Relaxed structures from a DFT study of O at the coincidence interface of Ru(0001) with Ta-terminated WC-type TaN(0001)

They can include metastable forms and reference structures, such as a clean host or a free molecule. Learned potentials proposed many of the starting structures, and made any amorphous part.

A slab (N39ORu96Ta52), relaxed in r2SCAN with the first 42 atoms held:
188
Lattice="10.8172 0 0 -5.4086 9.368 0 0 0 34.49" pbc="T T F"
N 2.883 0.714 13.628
N 8.751 2.142 13.628
N 0.848 2.871 13.631
N 4.58 6.51 13.628
N -3.352 7.194 13.631
N 2.492 8.67 13.631
N 5.404 9.367 13.605
N 5.805 1.44 13.663
N 3.747 3.616 13.663
N 6.661 4.31 13.663
N -1.231 5.018 13.668
N 1.672 5.795 13.668
N -0.453 7.921 13.668
Ta 4.495 0.215 15.116
Ta 7.492 1 15.118
Ta -0.374 1.65 15.082
Ta 2.523 2.375 15.118
Ta 5.404 3.122 15.115
Ta 8.376 3.787 15.116
Ta 0.52 4.523 15.118
Ta 3.342 5.363 15.116
Ta 6.198 5.991 15.118
Ta -1.757 6.651 15.118
Ta 1.225 7.56 15.118
Ta 4.16 8.221 15.082
Ta -3.798 8.863 15.082
Ru 4.09 2.314 17.349
Ru 6.762 2.387 17.349
Ru 5.362 4.665 17.349
Ru 2.726 0.024 17.378
Ru 1.235 2.34 17.374
Ru 9.427 2.351 17.378
Ru 2.607 4.584 17.386
Ru -2.748 4.813 17.386
Ru 4.06 6.991 17.378
Ru -4.005 7.124 17.374
Ru 0.128 9.337 17.386
Ru 2.757 9.27 17.374
Ru 5.404 9.367 17.368
Ru -0.106 4.707 17.526
Ru 1.378 6.925 17.526
Ru -1.285 7.102 17.526
O 0.274 6.162 5.548
Ta 4.551 0.297 6.519
Ta 7.456 0.993 6.511
Ta -0.451 1.639 6.505
Ta 2.475 2.419 6.503
Ta 5.386 3.142 6.524
Ta 8.277 3.805 6.518
Ta 0.312 4.416 6.477
Ta 3.389 5.271 6.509
Ta 6.238 5.999 6.515
Ta -1.739 6.748 6.457
Ta 1.237 7.618 6.478
Ta 4.144 8.162 6.496
Ta -3.739 8.889 6.499
N 2.901 0.73 7.972
N 5.809 1.454 7.983
N 8.719 2.151 7.979
N 0.834 2.868 7.973
N 3.745 3.612 7.98
N 6.647 4.32 7.984
N -1.258 5.016 7.962
N 1.687 5.76 7.966
N 4.585 6.48 7.971
N -3.317 7.201 7.95
N -0.417 7.952 7.96
N 2.501 8.653 7.973
N 5.401 9.362 7.965
Ta -1.662 6.722 9.349
Ta 4.567 0.246 9.371
Ta 7.482 0.96 9.371
Ta -0.42 1.676 9.361
Ta 2.491 2.404 9.367
Ta 5.402 3.125 9.381
Ta 8.315 3.837 9.372
Ta 0.418 4.565 9.352
Ta 3.322 5.289 9.364
Ta 6.241 6.003 9.369
Ta 1.246 7.443 9.353
Ta 4.158 8.166 9.358
Ta -3.748 8.886 9.357
N 2.906 0.722 10.797
N 5.816 1.44 10.812
N 8.731 2.16 10.8
N 0.831 2.888 10.796
N 3.739 3.607 10.81
N 6.655 4.321 10.811
N -1.247 5.044 10.798
N 1.658 5.769 10.795
N 4.574 6.485 10.798
N -3.325 7.199 10.792
N -0.424 7.921 10.797
N 2.486 8.645 10.797
N 5.405 9.365 10.785
Ta 4.563 0.236 12.242
Ta 7.478 0.959 12.239
Ta -0.416 1.681 12.223
Ta 2.494 2.407 12.238
Ta 8.325 3.837 12.243
Ta 0.419 4.567 12.241
Ta 3.326 5.293 12.241
Ta 6.241 6 12.238
Ta -1.668 6.717 12.24
Ta 1.237 7.45 12.241
Ta 4.154 8.169 12.222
Ta -3.75 8.883 12.221
Ta 5.404 3.122 12.25
Ru 1.349 0.782 19.501
Ru 4.094 0.776 19.525
Ru 6.78 0.801 19.535
Ru 9.457 0.782 19.501
Ru -0.03 3.121 19.549
Ru 2.704 3.091 19.536
Ru 5.403 3.123 19.513
Ru 8.09 3.162 19.525
Ru 4.025 5.43 19.525
Ru 6.725 5.476 19.535
Ru -2.699 7.829 19.548
Ru 2.712 7.787 19.548
Ru 5.402 7.803 19.501
Ru 1.34 5.42 19.598
Ru -1.394 5.492 19.597
Ru 0.036 7.823 19.597
Ru 2.702 0.01 21.641
Ru 8.117 0 21.64
Ru 1.343 2.332 21.64
Ru 4.056 2.337 21.641
Ru 6.756 2.347 21.641
Ru 9.448 2.338 21.641
Ru 5.397 4.681 21.641
Ru 4.059 7.017 21.64
Ru 6.75 7.034 21.64
Ru 5.403 9.367 21.621
Ru 5.416 0.015 21.653
Ru -0.018 4.677 21.678
Ru 2.706 4.663 21.653
Ru 8.087 4.686 21.653
Ru -1.357 7.04 21.678
Ru 1.359 7.018 21.677
Ru 1.343 0.778 23.798
Ru 4.051 0.78 23.805
Ru 6.758 0.783 23.807
Ru 9.461 0.781 23.799
Ru -0.009 3.118 23.802
Ru 2.697 3.118 23.807
Ru 5.401 3.123 23.796
Ru 8.106 3.125 23.805
Ru -1.364 5.465 23.807
Ru 1.347 5.461 23.807
Ru 4.047 5.464 23.805
Ru 6.75 5.468 23.807
Ru -2.715 7.811 23.802
Ru -0.004 7.811 23.807
Ru 2.702 7.809 23.802
Ru 5.4 7.81 23.798
Ru 2.696 0.002 25.942
Ru 5.401 0.002 25.942
Ru 10.81 0 25.942
Ru 1.343 2.341 25.941
Ru 4.05 2.343 25.942
Ru 6.751 2.342 25.942
Ru 9.456 2.34 25.942
Ru -0.008 4.682 25.945
Ru 2.698 4.683 25.942
Ru 5.402 4.682 25.942
Ru 8.103 4.683 25.942
Ru -1.361 7.027 25.945
Ru 1.346 7.026 25.945
Ru 4.051 7.026 25.942
Ru 6.753 7.028 25.941
Ru 2.699 9.367 25.941
Ru 1.346 0.782 27.987
Ru 4.052 0.785 27.988
Ru 6.753 0.78 27.989
Ru 9.457 0.781 27.987
Ru -0.009 3.123 27.986
Ru 2.697 3.124 27.989
Ru 5.401 3.123 27.99
Ru 8.102 3.123 27.988
Ru -1.361 5.466 27.986
Ru 1.345 5.463 27.986
Ru 4.052 5.462 27.988
Ru 6.755 5.464 27.989
Ru -2.71 7.808 27.986
Ru -0.005 7.808 27.985
Ru 2.698 7.806 27.986
Ru 5.403 7.806 27.987

A slab (N39ORu96Ta52), relaxed in r2SCAN with the first 42 atoms held:
188
Lattice="10.8172 0 0 -5.4086 9.368 0 0 0 34.49" pbc="T T F"
N 2.883 0.714 13.628
N 8.751 2.142 13.628
N 0.848 2.871 13.631
N 4.58 6.51 13.628
N -3.352 7.194 13.631
N 2.492 8.67 13.631
N 5.404 9.367 13.605
N 5.805 1.44 13.663
N 3.747 3.616 13.663
N 6.661 4.31 13.663
N -1.231 5.018 13.668
N 1.672 5.795 13.668
N -0.453 7.921 13.668
Ta 4.495 0.215 15.116
Ta 7.492 1 15.118
Ta -0.374 1.65 15.082
Ta 2.523 2.375 15.118
Ta 5.404 3.122 15.115
Ta 8.376 3.787 15.116
Ta 0.52 4.523 15.118
Ta 3.342 5.363 15.116
Ta 6.198 5.991 15.118
Ta -1.757 6.651 15.118
Ta 1.225 7.56 15.118
Ta 4.16 8.221 15.082
Ta -3.798 8.863 15.082
Ru 4.09 2.314 17.349
Ru 6.762 2.387 17.349
Ru 5.362 4.665 17.349
Ru 2.726 0.024 17.378
Ru 1.235 2.34 17.374
Ru 9.427 2.351 17.378
Ru 2.607 4.584 17.386
Ru -2.748 4.813 17.386
Ru 4.06 6.991 17.378
Ru -4.005 7.124 17.374
Ru 0.128 9.337 17.386
Ru 2.757 9.27 17.374
Ru 5.404 9.367 17.368
Ru -0.106 4.707 17.526
Ru 1.378 6.925 17.526
Ru -1.285 7.102 17.526
Ta 4.573 0.239 6.505
Ta 7.483 0.96 6.504
Ta -0.42 1.682 6.5
Ta 2.493 2.402 6.504
Ta 5.405 3.122 6.507
Ta 8.317 3.843 6.505
Ta 0.412 4.564 6.506
Ta 3.324 5.283 6.505
Ta 6.237 6.003 6.504
Ta -1.667 6.724 6.506
Ta 1.243 7.445 6.506
Ta 4.156 8.165 6.5
Ta -3.747 8.886 6.5
N 10.813 -0.001 7.963
N 2.909 0.721 7.968
N 5.819 1.441 7.972
N 8.732 2.161 7.968
N 0.829 2.884 7.968
N 3.742 3.603 7.972
N 6.653 4.321 7.972
N -1.252 5.043 7.972
N 1.66 5.765 7.972
N 4.573 6.484 7.968
N -3.331 7.203 7.968
N -0.421 7.926 7.972
N 2.49 8.647 7.968
Ta 4.571 0.239 9.365
Ta 7.483 0.96 9.362
Ta -0.419 1.681 9.356
Ta 2.493 2.403 9.362
Ta 5.405 3.122 9.367
Ta 8.318 3.841 9.365
Ta 0.413 4.564 9.366
Ta 3.325 5.285 9.365
Ta 6.238 6.003 9.362
Ta -1.668 6.723 9.366
Ta 1.242 7.446 9.366
Ta 4.156 8.166 9.356
Ta -3.748 8.886 9.356
N 10.813 -0.001 10.786
N 2.908 0.721 10.797
N 5.816 1.44 10.806
N 8.732 2.16 10.797
N 0.832 2.886 10.798
N 3.742 3.606 10.806
N 6.655 4.32 10.806
N -1.249 5.042 10.807
N 1.66 5.768 10.807
N 4.574 6.484 10.797
N -3.33 7.2 10.798
N -0.423 7.924 10.807
N 2.486 8.648 10.798
Ta 4.564 0.237 12.241
Ta 7.479 0.96 12.236
Ta -0.416 1.681 12.221
Ta 2.495 2.406 12.236
Ta 5.404 3.122 12.245
Ta 8.324 3.837 12.241
Ta 0.42 4.567 12.245
Ta 3.326 5.293 12.241
Ta 6.24 6 12.236
Ta -1.669 6.717 12.245
Ta 1.237 7.451 12.246
Ta 4.154 8.169 12.221
Ta -3.75 8.883 12.221
Ru 1.351 0.784 19.506
Ru 4.092 0.777 19.526
Ru 6.779 0.801 19.536
Ru 9.453 0.785 19.506
Ru -0.031 3.121 19.547
Ru 2.703 3.092 19.537
Ru 5.401 3.124 19.512
Ru 8.089 3.162 19.526
Ru 4.024 5.431 19.526
Ru 6.724 5.476 19.536
Ru -2.701 7.829 19.546
Ru 2.712 7.788 19.546
Ru 5.401 7.8 19.506
Ru 1.339 5.421 19.598
Ru -1.395 5.492 19.597
Ru 0.034 7.824 19.597
Ru 2.704 0.013 21.644
Ru 8.112 0.004 21.644
Ru 10.81 0.001 21.607
Ru 1.344 2.335 21.644
Ru 4.053 2.337 21.643
Ru 6.755 2.348 21.644
Ru 9.443 2.342 21.644
Ru 5.394 4.683 21.643
Ru 4.056 7.014 21.644
Ru 6.747 7.031 21.643
Ru 5.415 0.019 21.653
Ru -0.021 4.678 21.677
Ru 2.707 4.664 21.653
Ru 8.083 4.686 21.653
Ru -1.359 7.041 21.677
Ru 1.356 7.019 21.676
Ru 1.34 0.78 23.795
Ru 4.046 0.781 23.812
Ru 6.756 0.784 23.814
Ru 9.458 0.783 23.795
Ru -0.012 3.121 23.788
Ru 2.692 3.12 23.814
Ru 5.399 3.125 23.802
Ru 8.105 3.126 23.812
Ru -1.368 5.467 23.801
Ru 1.344 5.463 23.801
Ru 4.044 5.469 23.812
Ru 6.747 5.472 23.813
Ru -2.717 7.812 23.788
Ru -0.007 7.813 23.801
Ru 2.698 7.809 23.788
Ru 5.397 7.812 23.795
Ru 5.396 0.005 25.942
Ru 10.806 0.002 25.886
Ru 4.045 2.346 25.942
Ru 6.748 2.344 25.943
Ru -0.012 4.695 25.94
Ru 2.695 4.685 25.942
Ru 5.398 4.686 25.942
Ru 8.099 4.685 25.942
Ru -1.356 7.025 25.94
Ru 1.334 7.024 25.94
Ru 2.685 0.013 25.956
Ru 8.111 0.01 25.955
Ru 1.343 2.332 25.954
Ru 9.449 2.332 25.957
Ru 4.058 7.031 25.956
Ru 6.737 7.033 25.955
Ru 1.43 0.836 28.049
Ru 4.016 0.793 27.996
Ru 6.78 0.786 27.995
Ru 2.679 3.098 27.997
Ru 5.396 3.126 27.985
Ru 8.108 3.095 27.995
Ru -0.014 3.187 27.973
Ru -1.366 5.468 27.985
Ru 1.341 5.465 27.986
Ru 4.068 5.489 27.995
Ru 6.732 5.492 27.997
Ru -2.663 7.781 27.974
Ru -0.009 7.811 27.985
Ru 2.64 7.778 27.974
Ru 9.366 0.834 28.051
Ru 5.397 7.707 28.05
O 10.808 0.002 29.136

A slab (N39ORu96Ta52), relaxed in r2SCAN with the first 42 atoms held:
188
Lattice="10.8172 0 0 -5.4086 9.368 0 0 0 34.49" pbc="T T F"
N 2.883 0.714 13.628
N 8.751 2.142 13.628
N 0.848 2.871 13.631
N 4.58 6.51 13.628
N -3.352 7.194 13.631
N 2.492 8.67 13.631
N 5.404 9.367 13.605
N 5.805 1.44 13.663
N 3.747 3.616 13.663
N 6.661 4.31 13.663
N -1.231 5.018 13.668
N 1.672 5.795 13.668
N -0.453 7.921 13.668
Ta 4.495 0.215 15.116
Ta 7.492 1 15.118
Ta -0.374 1.65 15.082
Ta 2.523 2.375 15.118
Ta 5.404 3.122 15.115
Ta 8.376 3.787 15.116
Ta 0.52 4.523 15.118
Ta 3.342 5.363 15.116
Ta 6.198 5.991 15.118
Ta -1.757 6.651 15.118
Ta 1.225 7.56 15.118
Ta 4.16 8.221 15.082
Ta -3.798 8.863 15.082
Ru 4.09 2.314 17.349
Ru 6.762 2.387 17.349
Ru 5.362 4.665 17.349
Ru 2.726 0.024 17.378
Ru 1.235 2.34 17.374
Ru 9.427 2.351 17.378
Ru 2.607 4.584 17.386
Ru -2.748 4.813 17.386
Ru 4.06 6.991 17.378
Ru -4.005 7.124 17.374
Ru 0.128 9.337 17.386
Ru 2.757 9.27 17.374
Ru 5.404 9.367 17.368
Ru -0.106 4.707 17.526
Ru 1.378 6.925 17.526
Ru -1.285 7.102 17.526
Ta 4.573 0.239 6.505
Ta 7.483 0.96 6.504
Ta -0.42 1.682 6.5
Ta 2.493 2.402 6.504
Ta 5.405 3.122 6.507
Ta 8.317 3.843 6.505
Ta 0.412 4.564 6.506
Ta 3.324 5.283 6.505
Ta 6.237 6.003 6.504
Ta -1.667 6.724 6.506
Ta 1.243 7.445 6.506
Ta 4.156 8.165 6.5
Ta -3.747 8.886 6.5
N 10.813 -0.001 7.963
N 2.909 0.721 7.968
N 5.819 1.441 7.972
N 8.732 2.162 7.968
N 0.829 2.884 7.968
N 3.742 3.603 7.972
N 6.653 4.321 7.972
N -1.252 5.043 7.972
N 1.66 5.765 7.972
N 4.573 6.484 7.968
N -3.331 7.203 7.968
N -0.421 7.926 7.972
N 2.49 8.647 7.968
Ta 4.571 0.239 9.365
Ta 7.483 0.96 9.362
Ta -0.419 1.681 9.356
Ta 2.493 2.403 9.362
Ta 5.405 3.122 9.367
Ta 8.318 3.841 9.365
Ta 0.413 4.564 9.366
Ta 3.325 5.285 9.365
Ta 6.238 6.003 9.362
Ta -1.668 6.723 9.366
Ta 1.242 7.446 9.366
Ta 4.156 8.166 9.356
Ta -3.748 8.886 9.356
N 10.813 -0.001 10.786
N 2.908 0.721 10.797
N 5.817 1.44 10.806
N 8.732 2.16 10.797
N 0.832 2.886 10.798
N 3.742 3.606 10.806
N 6.655 4.32 10.806
N -1.249 5.042 10.807
N 1.66 5.768 10.807
N 4.574 6.484 10.797
N -3.33 7.2 10.798
N -0.423 7.924 10.807
N 2.487 8.648 10.798
Ta 4.564 0.237 12.241
Ta 7.479 0.96 12.236
Ta -0.416 1.681 12.221
Ta 2.495 2.406 12.236
Ta 5.404 3.122 12.245
Ta 8.324 3.837 12.241
Ta 0.42 4.567 12.245
Ta 3.326 5.293 12.241
Ta 6.24 6 12.236
Ta -1.669 6.717 12.245
Ta 1.237 7.451 12.246
Ta 4.154 8.169 12.221
Ta -3.75 8.883 12.221
Ru 1.347 0.784 19.505
Ru 4.088 0.778 19.528
Ru 6.776 0.803 19.535
Ru 9.453 0.784 19.5
Ru -0.034 3.123 19.548
Ru 2.7 3.092 19.538
Ru 5.4 3.125 19.513
Ru 8.087 3.164 19.527
Ru 4.021 5.431 19.526
Ru 6.722 5.477 19.536
Ru -2.703 7.83 19.548
Ru 2.709 7.789 19.547
Ru 5.4 7.804 19.5
Ru 1.336 5.422 19.598
Ru -1.397 5.493 19.599
Ru 0.032 7.825 19.596
Ru 2.696 0.016 21.644
Ru 8.111 0.003 21.639
Ru 10.807 0.003 21.62
Ru 1.341 2.334 21.643
Ru 4.046 2.339 21.644
Ru 9.443 2.342 21.643
Ru 6.75 2.351 21.643
Ru 5.391 4.683 21.643
Ru 4.053 7.021 21.639
Ru 6.745 7.037 21.641
Ru 5.409 0.019 21.651
Ru -0.024 4.679 21.68
Ru 2.7 4.664 21.652
Ru 8.081 4.69 21.653
Ru -1.364 7.043 21.68
Ru 1.353 7.022 21.675
Ru 1.331 0.781 23.816
Ru 4.045 0.783 23.822
Ru 6.748 0.789 23.8
Ru 9.453 0.788 23.792
Ru -0.02 3.123 23.801
Ru 2.688 3.126 23.824
Ru 5.393 3.128 23.794
Ru 8.098 3.127 23.804
Ru -1.37 5.471 23.806
Ru 1.338 5.464 23.8
Ru 4.039 5.467 23.798
Ru 6.738 5.474 23.806
Ru -2.725 7.814 23.801
Ru -0.015 7.816 23.8
Ru 2.693 7.813 23.805
Ru 5.393 7.814 23.791
Ru 2.685 0.001 25.946
Ru 5.404 -0.001 25.93
Ru 8.096 0.01 25.942
Ru 1.328 2.349 25.943
Ru 6.738 2.344 25.944
Ru 9.449 2.34 25.945
Ru 4.045 2.353 25.946
Ru -0.013 4.688 25.948
Ru 2.687 4.703 25.93
Ru 5.385 4.687 25.943
Ru 8.092 4.688 25.932
Ru -1.369 7.038 25.947
Ru 1.33 7.028 25.947
Ru 4.045 7.029 25.943
Ru 6.74 7.039 25.942
Ru 5.378 9.366 25.93
Ru 1.382 0.816 28.044
Ru 3.995 0.82 28.046
Ru 6.743 0.784 27.985
Ru 9.445 0.784 27.983
Ru 2.688 3.076 28.049
Ru 8.091 3.134 27.985
Ru -0.065 3.154 27.988
Ru 5.434 3.156 27.99
Ru -1.379 5.47 27.981
Ru 1.333 5.472 27.983
Ru 4.038 5.47 27.984
Ru 6.749 5.467 27.986
Ru -2.724 7.762 27.987
Ru -0.013 7.812 27.983
Ru 2.686 7.812 27.983
Ru 5.389 7.811 27.983
O 2.678 1.567 29.408
